Relaxed structures from a DFT study of the reaction Zn (adatom) + In (top layer) → Zn (top layer) + In (adatom) (an adatom's exchange into the top layer) on clean InAs(110)

They can include metastable forms and reference structures, such as a clean host or a free molecule. Learned potentials proposed many of the starting structures, and made any amorphous part.

A slab (As30H12In30Zn), relaxed in r2SCAN+rVV10 with the first 24 atoms held:
73
Lattice="12.9031 0 0 0 12.1652 0 0 0 22.5" pbc="T T F"
H 0 1.01 6
H 4.301 1.01 6
H 8.602 1.01 6
H 0 7.093 6
H 4.301 7.093 6
H 8.602 7.093 6
H 2.151 3.679 6.18
H 6.452 3.679 6.18
H 10.753 3.679 6.18
H 2.151 9.761 6.18
H 6.452 9.761 6.18
H 10.753 9.761 6.18
In 0 0 7.429
In 4.301 0 7.429
In 8.602 0 7.429
As 2.151 4.562 7.429
As 6.452 4.562 7.429
As 10.753 4.562 7.429
In 0 6.083 7.429
In 4.301 6.083 7.429
In 8.602 6.083 7.429
As 2.151 10.645 7.429
As 6.452 10.645 7.429
As 10.753 10.645 7.429
In 6.441 2.949 9.538
In 10.768 2.95 9.539
In 2.15 2.961 9.544
In 2.145 9.037 9.542
In 6.451 9.022 9.522
In 10.753 9.028 9.534
As 0.009 1.424 9.609
As 4.292 1.428 9.605
As 8.605 1.444 9.593
As 0.002 7.502 9.614
As 4.294 7.505 9.616
As 8.603 7.505 9.596
As 6.444 4.415 11.733
As 10.772 4.415 11.737
In 8.612 5.919 11.676
In 0.01 5.956 11.731
In 4.302 5.96 11.734
As 2.134 10.526 11.737
As 10.754 10.526 11.719
As 6.448 10.558 11.679
In 4.281 12.063 11.725
In 8.617 12.073 11.701
In 12.889 12.078 11.744
As 2.158 4.411 11.757
As 8.609 1.482 13.839
As 8.615 7.43 13.791
In 6.513 8.996 13.805
As 4.337 1.417 13.894
As 12.854 1.453 13.906
As 4.322 7.507 13.884
As 12.895 7.504 13.874
In 2.154 9.008 13.93
In 10.715 9.002 13.906
In 2.146 2.929 13.995
In 6.468 3.029 14.02
In 10.716 3.074 14.054
In 0.015 11.599 15.549
In 8.73 11.678 15.5
In 4.295 5.52 15.595
In 12.858 5.552 15.613
In 4.232 11.583 15.558
In 8.527 5.926 16.008
As 6.548 10.367 16.144
As 2.122 4.259 16.288
As 6.451 4.279 16.319
As 2.136 10.257 16.295
As 10.764 10.279 16.261
As 10.667 4.372 16.359
Zn 7.764 8.276 16.935

A slab (As30H12In30Zn), relaxed in r2SCAN+rVV10 with the first 24 atoms held:
73
Lattice="12.9031 0 0 0 12.1652 0 0 0 22.5" pbc="T T F"
H 0 1.01 6
H 4.301 1.01 6
H 8.602 1.01 6
H 0 7.093 6
H 4.301 7.093 6
H 8.602 7.093 6
H 2.151 3.679 6.18
H 6.452 3.679 6.18
H 10.753 3.679 6.18
H 2.151 9.761 6.18
H 6.452 9.761 6.18
H 10.753 9.761 6.18
In 0 0 7.429
In 4.301 0 7.429
In 8.602 0 7.429
As 2.151 4.562 7.429
As 6.452 4.562 7.429
As 10.753 4.562 7.429
In 0 6.083 7.429
In 4.301 6.083 7.429
In 8.602 6.083 7.429
As 2.151 10.645 7.429
As 6.452 10.645 7.429
As 10.753 10.645 7.429
In 2.141 2.95 9.539
In 6.466 2.95 9.539
In 10.755 2.958 9.542
In 2.152 9.022 9.521
In 6.449 9.029 9.534
In 10.749 9.036 9.542
As 4.304 1.443 9.594
As 8.611 1.427 9.605
As 12.898 1.426 9.607
As 4.302 7.504 9.597
As 8.603 7.504 9.613
As 12.899 7.506 9.615
As 2.142 4.416 11.736
As 6.471 4.416 11.735
In 4.309 5.92 11.679
In -0.001 5.96 11.732
In 8.616 5.953 11.725
As 6.455 10.53 11.717
As 10.739 10.528 11.737
As 2.149 10.557 11.679
In 4.315 12.073 11.703
In 8.592 12.081 11.741
In 12.886 12.063 11.726
As 10.762 4.408 11.754
As 4.309 1.486 13.839
As 4.315 7.434 13.791
In 2.21 8.996 13.806
As 0.037 1.418 13.896
As 8.554 1.453 13.905
As 0.019 7.509 13.88
As 8.592 7.505 13.868
In 6.415 9.006 13.902
In 10.752 9.008 13.928
In 10.747 2.928 13.994
In 2.169 3.031 14.024
In 6.417 3.076 14.051
In 8.62 11.598 15.547
In 4.429 11.68 15.496
In 0 5.526 15.594
In 8.564 5.554 15.606
In 12.839 11.583 15.559
In 4.235 5.924 16.003
As 2.251 10.364 16.144
As 2.154 4.283 16.321
As 10.73 4.264 16.284
As 6.463 10.279 16.257
As 10.74 10.258 16.292
As 6.374 4.374 16.355
Zn 3.477 8.276 16.935

A slab (As30H12In30Zn), relaxed in r2SCAN+rVV10 with the first 24 atoms held:
73
Lattice="12.9031 0 0 0 12.1652 0 0 0 22.5" pbc="T T F"
H 0 1.01 6
H 4.301 1.01 6
H 8.602 1.01 6
H 0 7.093 6
H 4.301 7.093 6
H 8.602 7.093 6
H 2.151 3.679 6.18
H 6.452 3.679 6.18
H 10.753 3.679 6.18
H 2.151 9.761 6.18
H 6.452 9.761 6.18
H 10.753 9.761 6.18
In 0 0 7.429
In 4.301 0 7.429
In 8.602 0 7.429
As 2.151 4.562 7.429
As 6.452 4.562 7.429
As 10.753 4.562 7.429
In 0 6.083 7.429
In 4.301 6.083 7.429
In 8.602 6.083 7.429
As 2.151 10.645 7.429
As 6.452 10.645 7.429
As 10.753 10.645 7.429
In 2.144 2.959 9.541
In 6.457 2.959 9.541
In 10.755 2.956 9.542
In 2.154 9.021 9.524
In 6.447 9.02 9.524
In 10.753 9.033 9.536
As 0.001 1.427 9.607
As 4.301 1.444 9.589
As 8.604 1.432 9.602
As 4.301 7.493 9.624
As 8.605 7.505 9.61
As 12.901 7.506 9.61
As 2.137 4.426 11.737
As 6.467 4.424 11.734
As 10.755 4.411 11.748
In 4.301 5.935 11.743
In 8.613 5.961 11.724
In 12.896 5.965 11.726
As 2.154 10.526 11.698
As 6.45 10.534 11.693
As 10.754 10.524 11.727
In 0.001 12.058 11.724
In 4.299 12.062 11.686
In 8.606 12.062 11.718
As 4.301 1.502 13.79
In 6.415 8.994 13.849
As 0.032 1.425 13.884
As 8.571 1.427 13.88
As 4.302 7.414 13.942
As 0.008 7.505 13.875
As 8.594 7.505 13.872
In 2.188 8.99 13.862
In 10.751 9.009 13.92
In 10.753 2.935 13.99
In 2.158 3.032 14.022
In 6.445 3.035 14.022
Zn 4.301 5.496 15.522
In 8.659 11.592 15.538
In 12.864 11.589 15.542
In 4.3 11.713 15.453
In 0.053 5.514 15.583
In 8.555 5.513 15.577
As 2.209 10.342 16.192
As 6.404 10.347 16.18
As 10.754 4.273 16.273
As 2.275 4.366 16.27
As 6.331 4.371 16.27
As 10.757 10.251 16.292
In 4.347 8.229 16.975
